Relaxed structures from a DFT study of the etch step (*O)2SiF2 + H2(g) → (*O)SiHF2 + *OH (H2 breaking the Si-O back bond; once the site has reacted with 1 HF) on amorphous SiO2 with 4.1 OH per nm²

They can include metastable forms, forms that only their symmetry keeps from distorting, and reference structures, such as a clean host or a free molecule. Many lattices were held, and may come from another functional. Learned potentials proposed many of the starting structures, and made any amorphous part.

A slab (2 F, 12 H, 59 O and 29 Si atoms), relaxed in r2SCAN+rVV10 with the first 34 atoms held:
102
Lattice="12.0481 0 0 -0.1842 12.0409 0 0 0 30" pbc="T T F"
H 6.495 8.504 6
H 1.397 2.37 6.221
H 5.891 4.253 6.189
H 11.44 11.547 6.235
O 0.269 11.591 6.618
O 0.771 2.226 6.933
O 8.161 3.645 7.092
H 10.633 4.226 7.212
Si 6.606 3.958 7.436
Si 6.571 8.685 7.449
Si 0.771 0.764 7.654
O 7.192 10.182 7.744
H 2.94 4.14 7.884
Si 9.444 3.98 8.027
O 5.941 2.668 8.148
O 7.549 7.546 8.092
O 5.076 8.57 8.086
O 2.237 0.405 8.21
O 6.488 5.182 8.481
O 9.145 0.083 8.704
O 11.695 0.874 8.784
O 9.067 5.368 8.81
O 3.884 10.753 8.875
O 9.703 2.679 8.951
Si 7.654 6.183 8.968
Si 7.948 10.878 9.001
Si 3.326 0.06 9.346
Si 10.2 1.178 9.301
Si 4.285 9.267 9.312
O 8.806 9.659 9.647
O 2.968 8.441 9.835
O 6.863 11.426 10.101
O 5.329 9.28 10.562
O 2.308 11.819 10.685
Si 2.951 4.264 9.351
O 2.963 5.864 9.491
Si 5.35 2.516 9.646
O 4.479 1.149 9.658
O 4.323 3.706 10.002
O 1.723 3.57 10.187
O 7.357 6.476 10.525
O 6.607 2.64 10.645
Si 2.864 7.019 10.586
O 10.262 1.032 10.906
Si 9.275 9.534 11.195
O 1.451 6.797 11.35
O 10.823 9.912 11.384
O 4.169 7.028 11.564
Si 1.288 3.241 11.729
Si 7.157 11.56 11.707
O 11.728 3.049 11.792
O 9.011 8.06 11.773
O 9.049 3.141 11.903
Si 4.994 8.396 11.911
Si 10.372 2.193 12.041
Si 7.51 2.572 11.992
Si 7.7 7.123 11.954
O 8.384 10.567 12.072
Si 2.069 0.272 12.158
O 7.756 0.983 12.184
O 2.052 1.896 12.254
O 0.378 11.78 12.344
O 6.439 8 12.502
O 1.689 4.524 12.667
Si 11.64 10.417 12.68
Si 1.216 6.077 12.787
O 5.977 11.158 12.753
O 4.021 9.227 12.896
O 8.041 6.033 13.073
O 0.593 9.214 13.074
O 6.694 3.251 13.187
O 2.82 11.6 13.28
O 11.74 6.14 13.356
O 10.421 1.481 13.489
O 2.041 7.043 13.828
H 7.198 3.656 13.916
O 10.642 10.853 13.895
Si 3.446 10.276 13.984
Si 1.288 8.418 14.314
H 7.993 9.814 14.303
Si 6.142 11.032 14.377
Si 10.719 0.31 14.552
Si 8.279 6.136 14.677
O 7.156 9.814 14.787
Si 11.297 6.552 14.89
O 9.722 6.844 14.938
O 2.36 9.477 14.91
O 4.667 10.725 14.948
O 6.887 0.359 15.043
O 8.238 4.568 15.1
O 0.046 0.718 15.307
O 0.097 7.907 15.296
H 7.057 7.914 15.334
O 7.138 6.956 15.459
O 9.491 0.219 15.605
O 11.574 5.352 15.942
H 0.349 0.171 16.035
H 8.306 4.268 16.009
Si 8.042 0.643 16.122
H 0.425 5.071 16.121
F 8.014 2.181 16.474
F 7.559 11.92 17.462

A slab (2 F, 14 H, 59 O and 29 Si atoms), relaxed in r2SCAN+rVV10 with the first 34 atoms held:
104
Lattice="12.0481 0 0 -0.1842 12.0409 0 0 0 30" pbc="T T F"
H 6.495 8.504 6
H 1.397 2.37 6.221
H 5.891 4.253 6.189
H 11.44 11.547 6.235
O 0.269 11.591 6.618
O 0.771 2.226 6.933
O 8.161 3.645 7.092
H 10.633 4.226 7.212
Si 6.606 3.958 7.436
Si 6.571 8.685 7.449
Si 0.771 0.764 7.654
O 7.192 10.182 7.744
H 2.94 4.14 7.884
Si 9.444 3.98 8.027
O 5.941 2.668 8.148
O 7.549 7.546 8.092
O 5.076 8.57 8.086
O 2.237 0.405 8.21
O 6.488 5.182 8.481
O 9.145 0.083 8.704
O 11.695 0.874 8.784
O 9.067 5.368 8.81
O 3.884 10.753 8.875
O 9.703 2.679 8.951
Si 7.654 6.183 8.968
Si 7.948 10.878 9.001
Si 3.326 0.06 9.346
Si 10.2 1.178 9.301
Si 4.285 9.267 9.312
O 8.806 9.659 9.647
O 2.968 8.441 9.835
O 6.863 11.426 10.101
O 5.329 9.28 10.562
O 2.308 11.819 10.685
Si 2.95 4.264 9.351
O 2.963 5.864 9.492
Si 5.349 2.516 9.646
O 4.479 1.149 9.658
O 4.322 3.705 10.001
O 1.721 3.571 10.187
O 7.357 6.475 10.525
O 6.605 2.641 10.647
Si 2.864 7.019 10.586
O 10.262 1.033 10.906
Si 9.276 9.534 11.194
O 1.451 6.797 11.351
O 10.824 9.912 11.386
O 4.169 7.028 11.564
Si 1.288 3.241 11.729
Si 7.158 11.56 11.707
O 11.727 3.049 11.792
O 9.011 8.06 11.772
O 9.048 3.141 11.904
Si 4.994 8.396 11.911
Si 10.371 2.194 12.041
Si 7.509 2.572 11.994
Si 7.7 7.123 11.954
O 8.385 10.568 12.071
Si 2.069 0.272 12.158
O 7.754 0.983 12.184
O 2.053 1.897 12.253
O 0.377 11.782 12.343
O 6.439 8 12.502
O 1.688 4.524 12.668
Si 11.641 10.418 12.68
Si 1.216 6.078 12.787
O 5.978 11.156 12.751
O 4.022 9.227 12.897
O 8.04 6.033 13.074
O 0.595 9.215 13.074
O 6.694 3.249 13.19
O 2.82 11.602 13.28
O 11.741 6.141 13.358
O 10.419 1.481 13.489
O 2.041 7.044 13.829
H 7.2 3.657 13.918
O 10.645 10.855 13.896
Si 3.447 10.278 13.983
Si 1.289 8.42 14.314
H 7.994 9.807 14.304
Si 6.145 11.028 14.374
Si 10.721 0.312 14.553
Si 8.28 6.136 14.678
O 7.154 9.807 14.785
Si 11.297 6.554 14.891
O 9.722 6.846 14.937
O 2.362 9.479 14.91
O 4.668 10.73 14.947
O 6.896 0.353 15.039
O 8.241 4.568 15.099
O 0.052 0.724 15.3
O 0.097 7.909 15.296
H 7.057 7.913 15.336
O 7.14 6.955 15.463
O 9.497 0.222 15.61
O 11.574 5.357 15.945
H 0.363 0.181 16.027
H 8.316 4.266 16.007
Si 8.046 0.642 16.123
H 0.428 5.08 16.123
F 8.016 2.18 16.474
H 4.833 1.241 16.791
H 4.861 1.439 17.508
F 7.564 11.917 17.461

A slab (2 F, 14 H, 59 O and 29 Si atoms), relaxed in r2SCAN+rVV10 with the first 34 atoms held:
104
Lattice="12.0481 0 0 -0.1842 12.0409 0 0 0 30" pbc="T T F"
H 6.495 8.504 6
H 1.397 2.37 6.221
H 5.891 4.253 6.189
H 11.44 11.547 6.235
O 0.269 11.591 6.618
O 0.771 2.226 6.933
O 8.161 3.645 7.092
H 10.633 4.226 7.212
Si 6.606 3.958 7.436
Si 6.571 8.685 7.449
Si 0.771 0.764 7.654
O 7.192 10.182 7.744
H 2.94 4.14 7.884
Si 9.444 3.98 8.027
O 5.941 2.668 8.148
O 7.549 7.546 8.092
O 5.076 8.57 8.086
O 2.237 0.405 8.21
O 6.488 5.182 8.481
O 9.145 0.083 8.704
O 11.695 0.874 8.784
O 9.067 5.368 8.81
O 3.884 10.753 8.875
O 9.703 2.679 8.951
Si 7.654 6.183 8.968
Si 7.948 10.878 9.001
Si 3.326 0.06 9.346
Si 10.2 1.178 9.301
Si 4.285 9.267 9.312
O 8.806 9.659 9.647
O 2.968 8.441 9.835
O 6.863 11.426 10.101
O 5.329 9.28 10.562
O 2.308 11.819 10.685
Si 2.945 4.269 9.35
O 2.97 5.868 9.492
Si 5.347 2.521 9.65
O 4.483 1.15 9.659
O 4.315 3.706 10
O 1.713 3.579 10.184
O 7.344 6.466 10.527
Si 2.869 7.022 10.59
O 6.581 2.676 10.688
O 10.263 1.04 10.905
Si 9.274 9.522 11.195
O 1.454 6.794 11.349
O 10.825 9.893 11.376
O 4.172 7.036 11.569
Si 1.283 3.246 11.727
Si 7.15 11.524 11.711
O 11.721 3.056 11.799
O 9.015 8.037 11.751
O 9.046 3.143 11.915
Si 7.687 7.133 11.95
Si 4.989 8.413 11.919
Si 10.374 2.189 12.047
Si 7.527 2.54 11.998
O 8.386 10.553 12.063
Si 2.056 0.274 12.151
O 7.766 0.958 12.151
O 2.044 1.899 12.244
O 0.363 11.782 12.313
O 6.439 8.025 12.502
O 1.69 4.525 12.666
Si 11.652 10.404 12.66
Si 1.216 6.078 12.787
O 5.96 11.165 12.754
O 4.004 9.239 12.891
O 0.618 9.21 13.048
O 7.997 6.044 13.091
O 6.756 3.072 13.319
O 2.796 11.61 13.279
O 11.739 6.138 13.353
O 10.411 1.467 13.489
O 2.041 7.04 13.83
H 7.206 3.687 13.93
O 10.677 10.838 13.891
Si 3.441 10.292 13.984
Si 1.294 8.424 14.305
H 6.558 1.465 14.375
Si 6.096 11.24 14.402
Si 10.757 0.292 14.539
Si 8.226 6.272 14.687
O 6.682 0.672 14.927
Si 11.294 6.563 14.882
O 9.72 6.855 14.925
O 2.358 9.483 14.909
O 4.642 10.772 14.941
O 7.183 10.165 14.968
H 8.071 10.518 15.111
O 8.033 4.744 15.234
O 0.091 0.751 15.253
O 0.092 7.92 15.278
H 7.163 8.199 15.259
O 7.159 7.237 15.4
O 9.534 0.151 15.605
O 11.568 5.373 15.946
H 0.42 0.253 16.006
H 8.032 4.589 16.182
H 0.423 5.13 16.164
H 8.281 2.251 16.471
Si 8.872 0.969 16.833
F 7.838 0.022 17.547
F 10.021 1.254 17.887

A slab (2 F, 14 H, 59 O and 29 Si atoms), relaxed in r2SCAN+rVV10 with the first 34 atoms held:
104
Lattice="12.0481 0 0 -0.1842 12.0409 0 0 0 30" pbc="T T F"
H 6.495 8.504 6
H 1.397 2.37 6.221
H 5.891 4.253 6.189
H 11.44 11.547 6.236
O 0.269 11.591 6.618
O 0.771 2.226 6.933
O 8.161 3.645 7.092
H 10.633 4.226 7.212
Si 6.606 3.958 7.436
Si 6.571 8.685 7.449
Si 0.771 0.764 7.654
O 7.192 10.182 7.744
H 2.94 4.14 7.884
Si 9.444 3.98 8.027
O 5.941 2.668 8.148
O 7.549 7.546 8.092
O 5.076 8.57 8.086
O 2.237 0.405 8.21
O 6.488 5.182 8.481
O 9.145 0.083 8.704
O 11.695 0.874 8.784
O 9.067 5.368 8.81
O 3.884 10.753 8.875
O 9.703 2.679 8.951
Si 7.654 6.183 8.968
Si 7.948 10.878 9.001
Si 3.326 0.06 9.346
Si 10.2 1.178 9.301
Si 4.285 9.267 9.312
O 8.806 9.659 9.647
O 2.968 8.441 9.835
O 6.863 11.426 10.101
O 5.329 9.28 10.562
O 2.308 11.819 10.685
Si 2.954 4.265 9.351
O 2.968 5.864 9.491
Si 5.351 2.515 9.646
O 4.479 1.149 9.658
O 4.325 3.706 10.002
O 1.725 3.571 10.186
O 7.355 6.474 10.525
O 6.607 2.635 10.647
Si 2.865 7.019 10.585
O 10.264 1.033 10.905
Si 9.272 9.531 11.195
O 1.45 6.795 11.347
O 10.817 9.913 11.389
O 4.168 7.03 11.565
Si 1.289 3.241 11.727
Si 7.154 11.56 11.708
O 11.728 3.053 11.787
O 9.011 8.055 11.771
O 9.05 3.142 11.901
Si 4.993 8.397 11.913
Si 10.374 2.196 12.039
Si 7.513 2.569 11.993
Si 7.698 7.12 11.954
O 8.373 10.558 12.075
Si 2.066 0.271 12.157
O 7.764 0.98 12.183
O 2.05 1.896 12.253
O 0.374 11.781 12.34
O 6.439 8.001 12.501
O 1.69 4.524 12.667
Si 11.638 10.418 12.681
Si 1.216 6.077 12.784
O 5.97 11.169 12.752
O 4.023 9.229 12.898
O 8.038 6.031 13.074
O 0.589 9.213 13.075
O 6.695 3.244 13.188
O 2.813 11.599 13.28
O 11.74 6.136 13.353
O 10.425 1.487 13.488
O 2.039 7.043 13.824
H 7.198 3.651 13.918
O 10.642 10.858 13.897
Si 3.442 10.277 13.985
Si 1.284 8.416 14.314
H 7.963 9.799 14.254
Si 6.135 11.038 14.376
Si 10.719 0.315 14.552
Si 8.276 6.137 14.678
O 7.149 9.817 14.776
Si 11.292 6.547 14.886
O 9.719 6.849 14.935
O 2.356 9.476 14.909
O 4.66 10.733 14.949
O 6.884 0.361 15.047
O 8.238 4.569 15.103
O 0.048 0.722 15.305
O 0.093 7.902 15.293
H 7.057 7.916 15.339
O 7.135 6.957 15.459
O 9.491 0.231 15.604
O 11.562 5.343 15.934
H 0.366 0.16 16.016
H 8.304 4.272 16.013
H 0.394 4.971 16.024
Si 8.041 0.643 16.125
F 8.005 2.178 16.486
F 7.565 11.909 17.46
H 5.813 9.756 22.555
H 6.498 9.488 22.668

A slab (2 F, 14 H, 59 O and 29 Si atoms), relaxed in r2SCAN+rVV10 with the first 34 atoms held:
104
Lattice="12.0481 0 0 -0.1842 12.0409 0 0 0 30" pbc="T T F"
H 6.495 8.504 6
H 1.397 2.37 6.221
H 5.891 4.253 6.189
H 11.44 11.547 6.235
O 0.269 11.591 6.618
O 0.771 2.226 6.933
O 8.161 3.645 7.092
H 10.633 4.226 7.212
Si 6.606 3.958 7.436
Si 6.571 8.685 7.449
Si 0.771 0.764 7.654
O 7.192 10.182 7.744
H 2.94 4.14 7.884
Si 9.444 3.98 8.027
O 5.941 2.668 8.148
O 7.549 7.546 8.092
O 5.076 8.57 8.086
O 2.237 0.405 8.21
O 6.488 5.182 8.481
O 9.145 0.083 8.704
O 11.695 0.874 8.784
O 9.067 5.368 8.81
O 3.884 10.753 8.875
O 9.703 2.679 8.951
Si 7.654 6.183 8.968
Si 7.948 10.878 9.001
Si 3.326 0.06 9.346
Si 10.2 1.178 9.301
Si 4.285 9.267 9.312
O 8.806 9.659 9.647
O 2.968 8.441 9.835
O 6.863 11.426 10.101
O 5.329 9.28 10.562
O 2.308 11.819 10.685
Si 2.953 4.264 9.351
O 2.965 5.864 9.491
Si 5.35 2.515 9.646
O 4.479 1.149 9.658
O 4.325 3.706 10.001
O 1.724 3.569 10.184
O 7.357 6.475 10.525
O 6.608 2.637 10.644
Si 2.865 7.019 10.585
O 10.262 1.034 10.905
Si 9.273 9.533 11.196
O 1.451 6.797 11.349
O 10.82 9.912 11.389
O 4.168 7.028 11.564
Si 1.288 3.241 11.725
Si 7.157 11.559 11.709
O 11.727 3.056 11.782
O 9.01 8.058 11.772
O 9.047 3.142 11.901
Si 4.993 8.396 11.912
Si 10.373 2.199 12.035
Si 7.51 2.57 11.992
Si 7.699 7.122 11.955
O 8.384 10.568 12.071
Si 2.066 0.271 12.157
O 7.755 0.982 12.186
O 2.048 1.895 12.253
O 0.375 11.78 12.342
O 6.437 7.999 12.503
O 1.692 4.523 12.664
Si 11.636 10.419 12.683
Si 1.217 6.076 12.784
O 5.978 11.155 12.755
O 4.02 9.227 12.896
O 8.038 6.031 13.074
O 0.585 9.213 13.079
O 6.691 3.249 13.185
O 2.815 11.6 13.281
O 11.741 6.135 13.353
O 10.43 1.489 13.484
O 2.039 7.042 13.827
H 7.194 3.654 13.915
O 10.641 10.862 13.9
Si 3.443 10.276 13.983
Si 1.284 8.416 14.315
H 8.015 9.831 14.389
Si 6.14 11.029 14.379
Si 10.723 0.322 14.551
Si 8.278 6.128 14.678
O 7.142 9.807 14.804
Si 11.3 6.54 14.889
O 9.725 6.827 14.937
O 2.358 9.475 14.909
O 4.663 10.727 14.947
O 6.889 0.356 15.044
O 8.232 4.559 15.098
O 0.053 0.727 15.303
O 0.094 7.9 15.297
H 7.058 7.907 15.34
O 7.143 6.949 15.467
O 9.494 0.25 15.602
O 11.588 5.342 15.939
H 0.358 0.178 16.03
H 8.28 4.258 16.008
Si 8.041 0.647 16.124
H 0.443 5.091 16.142
F 7.988 2.179 16.496
H 9.926 9.241 16.499
H 9.386 9.538 16.918
F 7.576 11.902 17.455

A slab (2 F, 14 H, 59 O and 29 Si atoms), relaxed in r2SCAN+rVV10 with the first 34 atoms held:
104
Lattice="12.0481 0 0 -0.1842 12.0409 0 0 0 30" pbc="T T F"
H 6.495 8.504 6
H 1.397 2.37 6.221
H 5.891 4.253 6.189
H 11.44 11.547 6.235
O 0.269 11.591 6.618
O 0.771 2.226 6.933
O 8.161 3.645 7.092
H 10.633 4.226 7.212
Si 6.606 3.958 7.436
Si 6.571 8.685 7.449
Si 0.771 0.764 7.654
O 7.192 10.182 7.744
H 2.94 4.14 7.884
Si 9.444 3.98 8.027
O 5.941 2.668 8.148
O 7.549 7.546 8.092
O 5.076 8.57 8.086
O 2.237 0.405 8.21
O 6.488 5.182 8.481
O 9.145 0.083 8.704
O 11.695 0.874 8.784
O 9.067 5.368 8.81
O 3.884 10.753 8.875
O 9.703 2.679 8.951
Si 7.654 6.183 8.968
Si 7.948 10.878 9.001
Si 3.326 0.06 9.346
Si 10.2 1.178 9.301
Si 4.285 9.267 9.312
O 8.806 9.659 9.647
O 2.968 8.441 9.835
O 6.863 11.426 10.101
O 5.329 9.28 10.562
O 2.308 11.819 10.685
Si 2.952 4.264 9.352
O 2.964 5.864 9.492
Si 5.35 2.515 9.646
O 4.479 1.149 9.658
O 4.324 3.705 10.002
O 1.724 3.569 10.187
O 7.358 6.477 10.525
O 6.609 2.638 10.643
Si 2.865 7.019 10.586
O 10.262 1.031 10.905
Si 9.277 9.535 11.194
O 1.451 6.798 11.351
O 10.825 9.912 11.38
O 4.169 7.029 11.564
Si 1.288 3.24 11.729
Si 7.157 11.559 11.708
O 11.728 3.047 11.79
O 9.012 8.061 11.774
O 9.049 3.138 11.906
Si 4.994 8.396 11.912
Si 10.373 2.191 12.04
Si 7.51 2.571 11.992
Si 7.701 7.124 11.955
O 8.386 10.569 12.071
Si 2.07 0.272 12.158
O 7.754 0.982 12.186
O 2.053 1.896 12.255
O 0.378 11.782 12.343
O 6.439 8 12.502
O 1.687 4.524 12.666
Si 11.644 10.415 12.675
Si 1.213 6.077 12.787
O 5.979 11.157 12.756
O 4.021 9.227 12.896
O 8.044 6.033 13.074
O 0.599 9.213 13.065
O 6.69 3.251 13.183
O 2.82 11.6 13.279
O 11.736 6.142 13.353
O 10.425 1.474 13.486
O 2.037 7.041 13.83
H 7.194 3.656 13.914
O 10.645 10.846 13.89
Si 3.444 10.276 13.984
Si 1.286 8.42 14.311
H 7.997 9.824 14.326
Si 6.139 11.033 14.38
Si 10.716 0.301 14.549
Si 8.277 6.128 14.678
O 7.152 9.816 14.796
Si 11.299 6.552 14.89
O 9.722 6.827 14.946
O 2.359 9.476 14.909
O 4.663 10.725 14.949
O 6.877 0.36 15.052
O 8.231 4.558 15.097
O 0.034 0.71 15.32
O 0.09 7.915 15.289
H 7.054 7.904 15.342
O 7.136 6.946 15.463
O 9.479 0.202 15.589
O 11.606 5.361 15.944
H 8.262 4.26 16.009
H 0.282 0.208 16.1
Si 8.041 0.634 16.124
H 0.47 5.137 16.143
F 8.021 2.17 16.485
F 7.568 11.905 17.462
H 10.731 1.407 18.124
H 10.503 0.801 18.492

A slab (2 F, 14 H, 59 O and 29 Si atoms), relaxed in r2SCAN+rVV10 with the first 34 atoms held:
104
Lattice="12.0481 0 0 -0.1842 12.0409 0 0 0 30" pbc="T T F"
H 6.495 8.504 6
H 1.397 2.37 6.221
H 5.891 4.253 6.189
H 11.44 11.547 6.236
O 0.269 11.591 6.618
O 0.771 2.226 6.933
O 8.161 3.645 7.092
H 10.633 4.226 7.212
Si 6.606 3.958 7.436
Si 6.571 8.685 7.449
Si 0.771 0.764 7.654
O 7.192 10.182 7.744
H 2.94 4.14 7.884
Si 9.444 3.98 8.027
O 5.941 2.668 8.148
O 7.549 7.546 8.092
O 5.076 8.57 8.086
O 2.237 0.405 8.21
O 6.488 5.182 8.481
O 9.145 0.083 8.704
O 11.695 0.874 8.784
O 9.067 5.368 8.81
O 3.884 10.753 8.875
O 9.703 2.679 8.951
Si 7.654 6.183 8.968
Si 7.948 10.878 9.001
Si 3.326 0.06 9.346
Si 10.2 1.178 9.301
Si 4.285 9.267 9.312
O 8.806 9.659 9.647
O 2.968 8.441 9.835
O 6.863 11.426 10.101
O 5.329 9.28 10.562
O 2.308 11.819 10.685
Si 2.951 4.265 9.351
O 2.964 5.864 9.492
Si 5.35 2.516 9.646
O 4.479 1.149 9.658
O 4.323 3.705 10.002
O 1.722 3.57 10.187
O 7.358 6.476 10.525
O 6.607 2.64 10.645
Si 2.864 7.019 10.586
O 10.262 1.033 10.905
Si 9.276 9.534 11.194
O 1.451 6.799 11.351
O 10.824 9.912 11.384
O 4.169 7.029 11.565
Si 1.288 3.242 11.728
Si 7.158 11.56 11.708
O 11.727 3.05 11.79
O 9.011 8.06 11.773
O 9.048 3.14 11.903
Si 4.994 8.397 11.912
Si 10.372 2.194 12.04
Si 7.509 2.571 11.992
Si 7.701 7.122 11.955
O 8.386 10.568 12.071
Si 2.069 0.273 12.158
O 7.755 0.982 12.184
O 2.052 1.897 12.254
O 0.377 11.782 12.342
O 6.439 7.998 12.502
O 1.689 4.525 12.666
Si 11.642 10.417 12.678
Si 1.215 6.078 12.787
O 5.98 11.156 12.755
O 4.023 9.229 12.897
O 8.045 6.032 13.073
O 0.597 9.215 13.07
O 6.692 3.25 13.186
O 2.819 11.601 13.279
O 11.74 6.142 13.357
O 10.42 1.479 13.488
O 2.04 7.044 13.828
H 7.198 3.654 13.916
O 10.646 10.853 13.895
Si 3.447 10.279 13.984
Si 1.288 8.421 14.312
H 7.991 9.805 14.312
Si 6.144 11.028 14.379
Si 10.725 0.311 14.551
Si 8.282 6.127 14.677
O 7.15 9.805 14.791
Si 11.3 6.553 14.892
O 9.724 6.836 14.942
O 2.361 9.479 14.909
O 4.666 10.73 14.948
O 6.898 0.352 15.045
O 8.245 4.556 15.093
O 0.056 0.72 15.298
O 0.095 7.913 15.292
H 7.053 7.897 15.342
O 7.139 6.939 15.464
O 9.503 0.223 15.611
O 11.594 5.36 15.946
H 0.356 0.182 16.034
H 8.291 4.254 16.003
Si 8.051 0.637 16.125
H 0.451 5.107 16.138
F 8.013 2.173 16.484
F 7.573 11.906 17.461
H 6.999 11.246 23.239
H 7.682 11.539 23.217

A slab (2 F, 14 H, 59 O and 29 Si atoms), relaxed in r2SCAN+rVV10 with the first 34 atoms held:
104
Lattice="12.0481 0 0 -0.1842 12.0409 0 0 0 30" pbc="T T F"
H 6.495 8.504 6
H 1.397 2.37 6.221
H 5.891 4.253 6.189
H 11.44 11.547 6.235
O 0.269 11.591 6.618
O 0.771 2.226 6.933
O 8.161 3.645 7.092
H 10.633 4.226 7.212
Si 6.606 3.958 7.436
Si 6.571 8.685 7.449
Si 0.771 0.764 7.654
O 7.192 10.182 7.744
H 2.94 4.14 7.884
Si 9.444 3.98 8.027
O 5.941 2.668 8.148
O 7.549 7.546 8.092
O 5.076 8.57 8.086
O 2.237 0.405 8.21
O 6.488 5.182 8.481
O 9.145 0.083 8.704
O 11.695 0.874 8.784
O 9.067 5.368 8.81
O 3.884 10.753 8.875
O 9.703 2.679 8.951
Si 7.654 6.183 8.968
Si 7.948 10.878 9.001
Si 3.326 0.06 9.346
Si 10.2 1.178 9.301
Si 4.285 9.267 9.312
O 8.806 9.659 9.647
O 2.968 8.441 9.835
O 6.863 11.426 10.101
O 5.329 9.28 10.562
O 2.308 11.819 10.685
Si 2.947 4.268 9.351
O 2.971 5.867 9.494
O 4.483 1.149 9.66
Si 5.348 2.519 9.651
O 4.317 3.705 10.001
O 1.716 3.576 10.185
O 7.341 6.472 10.524
Si 2.871 7.021 10.589
O 6.581 2.668 10.69
O 10.269 1.041 10.905
Si 9.271 9.52 11.195
O 1.455 6.795 11.349
O 10.82 9.898 11.383
O 4.173 7.036 11.57
Si 1.285 3.245 11.728
O 9.018 8.035 11.75
Si 7.149 11.526 11.71
O 11.723 3.06 11.8
O 9.045 3.144 11.912
Si 7.689 7.132 11.949
Si 4.992 8.411 11.92
Si 10.375 2.194 12.045
Si 7.528 2.536 12.002
O 7.782 0.954 12.148
O 8.375 10.542 12.068
Si 2.057 0.272 12.153
O 2.044 1.897 12.249
O 0.365 11.78 12.321
O 6.442 8.025 12.503
O 1.696 4.523 12.668
Si 11.647 10.407 12.667
O 5.953 11.18 12.749
Si 1.219 6.077 12.785
O 4.009 9.236 12.896
O 8.004 6.038 13.076
O 0.606 9.209 13.06
O 6.758 3.059 13.324
O 11.741 6.131 13.349
O 2.797 11.604 13.279
O 10.417 1.474 13.49
O 2.041 7.038 13.829
H 7.23 3.65 13.949
O 10.669 10.847 13.895
Si 3.44 10.287 13.987
Si 1.289 8.418 14.31
H 6.566 1.473 14.394
Si 6.09 11.245 14.396
Si 10.747 0.302 14.543
Si 8.242 6.211 14.678
O 6.676 0.67 14.936
Si 11.296 6.544 14.881
O 9.722 6.83 14.935
O 2.356 9.478 14.911
O 4.641 10.77 14.944
O 7.168 10.158 14.964
H 8.089 10.451 14.953
O 8.079 4.664 15.153
O 0.07 0.754 15.283
O 0.09 7.904 15.282
H 7.141 8.103 15.256
O 7.153 7.145 15.404
O 9.51 0.155 15.592
O 11.57 5.343 15.931
H 0.378 0.246 16.038
H 8.338 4.327 16.014
H 0.411 5.002 16.053
F 8.466 2.337 16.637
Si 8.867 0.825 16.907
H 7.75 0.064 17.441
F 10.009 0.905 18.005

A slab (2 F, 14 H, 59 O and 29 Si atoms), relaxed in r2SCAN+rVV10 with the first 34 atoms held:
104
Lattice="12.0481 0 0 -0.1842 12.0409 0 0 0 30" pbc="T T F"
H 6.495 8.504 6
H 1.397 2.37 6.221
H 5.891 4.253 6.189
H 11.44 11.547 6.235
O 0.269 11.591 6.618
O 0.771 2.226 6.933
O 8.161 3.645 7.092
H 10.633 4.226 7.212
Si 6.606 3.958 7.436
Si 6.571 8.685 7.449
Si 0.771 0.764 7.654
O 7.192 10.182 7.744
H 2.94 4.14 7.884
Si 9.444 3.98 8.027
O 5.941 2.668 8.148
O 7.549 7.546 8.092
O 5.076 8.57 8.086
O 2.237 0.405 8.21
O 6.488 5.182 8.481
O 9.145 0.083 8.704
O 11.695 0.874 8.784
O 9.067 5.368 8.81
O 3.884 10.753 8.875
O 9.703 2.679 8.951
Si 7.654 6.183 8.968
Si 7.948 10.878 9.001
Si 3.326 0.06 9.346
Si 10.2 1.178 9.301
Si 4.285 9.267 9.312
O 8.806 9.659 9.647
O 2.968 8.441 9.835
O 6.863 11.426 10.101
O 5.329 9.28 10.562
O 2.308 11.819 10.685
Si 2.949 4.267 9.349
O 2.967 5.865 9.496
Si 5.347 2.519 9.649
O 4.481 1.15 9.66
O 4.32 3.707 10
O 1.72 3.566 10.178
O 7.343 6.471 10.525
Si 2.868 7.022 10.591
O 6.581 2.664 10.686
O 10.268 1.045 10.906
Si 9.27 9.522 11.196
O 1.453 6.794 11.35
O 10.816 9.903 11.391
O 4.172 7.036 11.57
Si 1.286 3.243 11.72
O 9.018 8.036 11.75
Si 7.148 11.529 11.71
O 11.722 3.069 11.789
O 9.039 3.152 11.902
Si 7.69 7.134 11.948
Si 4.99 8.411 11.92
Si 10.372 2.207 12.038
Si 7.526 2.536 11.998
O 7.786 0.955 12.149
O 8.369 10.54 12.069
Si 2.055 0.266 12.154
O 2.034 1.893 12.255
O 0.362 11.779 12.319
O 6.441 8.021 12.504
O 1.699 4.52 12.658
Si 11.636 10.414 12.679
O 5.949 11.184 12.747
Si 1.217 6.071 12.784
O 4.01 9.236 12.896
O 8.014 6.043 13.078
O 0.585 9.213 13.084
O 6.75 3.058 13.317
O 11.728 6.118 13.328
O 2.795 11.599 13.28
O 10.417 1.51 13.494
O 2.026 7.04 13.828
H 7.212 3.657 13.943
O 10.65 10.871 13.895
Si 3.436 10.282 13.992
Si 1.281 8.417 14.322
H 6.558 1.473 14.392
Si 6.085 11.245 14.394
Si 10.746 0.322 14.541
Si 8.243 6.202 14.68
O 6.665 0.671 14.937
Si 11.322 6.519 14.866
O 2.361 9.464 14.915
H 8.093 10.458 14.929
O 4.642 10.763 14.945
O 9.74 6.767 14.96
O 7.173 10.164 14.959
O 8.035 4.656 15.141
O 0.104 0.602 15.295
O 0.08 7.891 15.293
H 7.164 8.114 15.255
O 7.178 7.157 15.414
H 0.342 1.504 15.523
O 9.502 0.223 15.584
O 11.778 5.282 15.821
H 8.195 4.308 16.021
F 8.339 2.352 16.617
H 0.039 5.493 16.704
Si 8.824 0.864 16.893
H 7.752 0.046 17.435
F 9.952 1.037 17.994
